Relaxed crystal structures

ZnGaON (Pmc21), relaxed in HSE06:
{"group": "Pmc2_1", "cell": {"a": 3.231, "b": 5.562, "c": 5.236}, "sites": [["Zn", "2a", 0, 0.1753, 0], ["Ga", "2b", 0.5, 0.3486, 0.4833], ["O", "2a", 0, 0.1811, 0.5992], ["N", "2b", 0.5, 0.3379, 0.1231]]}
